Relaxed crystal structures

MgMnTi(PO4)3 (Cc), relaxed in r2SCAN+U:
{"group": "Cc", "cell": {"a": 14.428, "b": 8.514, "c": 8.526, "beta": 124.41}, "sites": [["Mg", "4a", 0, 0.2475, 0], ["Mn", "4a", 0.1426, 0.2547, 0.8612], ["Ti", "4a", 0.3545, 0.2483, 0.6469], ["P", "4a", 0.0993, 0.399, 0.4526], ["P", "4a", 0.2462, 0.041, 0.2594], ["P", "4a", 0.3966, 0.3978, 0.0476], ["O", "4a", 0.0139, 0.3252, 0.2549], ["O", "4a", 0.083, 0.3487, 0.6028], ["O", "4a", 0.0831, 0.4201, 0.9356], ["O", "4a", 0.1525, 0.143, 0.1051], ["O", "4a", 0.1978, 0.0645, 0.8388], ["O", "4a", 0.2153, 0.3488, 0.4998], ["O", "4a", 0.2846, 0.3552, 0.0116], ["O", "4a", 0.3045, 0.0622, 0.6891], ["O", "4a", 0.3417, 0.1462, 0.4166], ["O", "4a", 0.4033, 0.3423, 0.8817], ["O", "4a", 0.4152, 0.4222, 0.5582], ["O", "4a", 0.4857, 0.3259, 0.2422]]}

BiMnVO5 (P-1), relaxed in r2SCAN+U:
{"group": "P-1", "cell": {"a": 5.371, "b": 6.926, "c": 7.005, "alpha": 109.93, "beta": 107.81, "gamma": 96.54}, "sites": [["Bi", "2i", 0.0987, 0.2582, 0.0351], ["Mn", "2i", 0.3275, 0.868, 0.7252], ["V", "2i", 0.341, 0.3195, 0.6152], ["O", "2i", 0.0916, 0.2828, 0.3714], ["O", "2i", 0.2229, 0.1602, 0.7293], ["O", "2i", 0.2636, 0.9994, 0.0506], ["O", "2i", 0.3818, 0.7438, 0.4253], ["O", "2i", 0.4311, 0.5851, 0.7892]]}

MnTiO3 (R-3), relaxed in r2SCANh:
{"group": "R-3", "cell": {"a": 5.115, "c": 14.227}, "sites": [["Mn", "6c", 0, 0, 0.3588], ["Ti", "6c", 0, 0, 0.1471], ["O", "18f", 0.319, 0.029, 0.2441]]}

Li2Mn2(PO4)3 (P-1), relaxed in r2SCAN+U:
{"group": "P-1", "cell": {"a": 8.181, "b": 8.17, "c": 8.643, "alpha": 63.25, "beta": 89.29, "gamma": 60.66}, "sites": [["Li", "2i", 0.1921, 0.3851, 0.362], ["Li", "2i", 0.2328, 0.9327, 0.6359], ["Mn", "2i", 0.1581, 0.6892, 0.4576], ["Mn", "2i", 0.3585, 0.2812, 0.0696], ["P", "2i", 0.0411, 0.2055, 0.249], ["P", "2i", 0.2325, 0.2225, 0.7428], ["P", "2i", 0.4657, 0.5103, 0.2469], ["O", "2i", 0.0242, 0.0049, 0.3188], ["O", "2i", 0.0112, 0.3081, 0.6999], ["O", "2i", 0.031, 0.2569, 0.4091], ["O", "2i", 0.1162, 0.6075, 0.9179], ["O", "2i", 0.2479, 0.1474, 0.2393], ["O", "2i", 0.268, 0.387, 0.5841], ["O", "2i", 0.287, 0.2022, 0.9189], ["O", "2i", 0.337, 0.658, 0.3174], ["O", "2i", 0.3262, 0.6728, 0.6192], ["O", "2i", 0.3531, 0.0119, 0.7422], ["O", "2i", 0.3859, 0.3789, 0.2375], ["O", "2i", 0.4789, 0.6483, 0.0644]]}

Li2Mn2(PO4)3 (P21/c), relaxed in r2SCAN+U:
{"group": "P2_1/n", "cell": {"a": 8.242, "b": 8.379, "c": 12.139, "beta": 91.87}, "sites": [["Li", "4e", 0.2028, 0.308, 0.1661], ["Li", "4e", 0.2432, 0.2177, 0.8102], ["Mn", "4e", 0.2498, 0.4677, 0.3881], ["Mn", "4e", 0.2484, 0.0317, 0.606], ["P", "4e", 0.3959, 0.1156, 0.3451], ["P", "4e", 0.3966, 0.3861, 0.6348], ["P", "4e", 0.4656, 0.2451, 0.9998], ["O", "4e", 0.0807, 0.0944, 0.1647], ["O", "4e", 0.3163, 0.1691, 0.0547], ["O", "4e", 0.3682, 1.0025, 0.2452], ["O", "4e", 0.0622, 0.3802, 0.4406], ["O", "4e", 0.3144, 0.0357, 0.4404], ["O", "4e", 0.3235, 0.2803, 0.3118], ["O", "4e", 0.0813, 0.3686, 0.8637], ["O", "4e", 0.3925, 0.3518, 0.9077], ["O", "4e", 0.2952, 0.4996, 0.6992], ["O", "4e", 0.0614, 0.1663, 0.5896], ["O", "4e", 0.3729, 0.3997, 0.5092], ["O", "4e", 0.3658, 0.21, 0.6687]]}

Ag2MgMnO4 (P2/m), relaxed in r2SCAN+U:
{"group": "P2/m", "cell": {"a": 5.199, "b": 2.969, "c": 6.406, "beta": 106.51}, "sites": [["Ag", "1a", 0, 0, 0], ["Ag", "1e", 0.5, 0.5, 0], ["Mg", "1f", 0, 0.5, 0.5], ["Mn", "1g", 0.5, 0, 0.5], ["O", "2m", 0.1333, 0, 0.338], ["O", "2n", 0.4085, 0.5, 0.661]]}

Ag2NiMnO4 (P2/m), relaxed in r2SCAN+U:
{"group": "P2/m", "cell": {"a": 5.189, "b": 2.948, "c": 6.424, "beta": 106.51}, "sites": [["Ag", "1a", 0, 0, 0], ["Ag", "1e", 0.5, 0.5, 0], ["Ni", "1f", 0, 0.5, 0.5], ["Mn", "1g", 0.5, 0, 0.5], ["O", "2m", 0.1325, 0, 0.3377], ["O", "2n", 0.4094, 0.5, 0.6615]]}
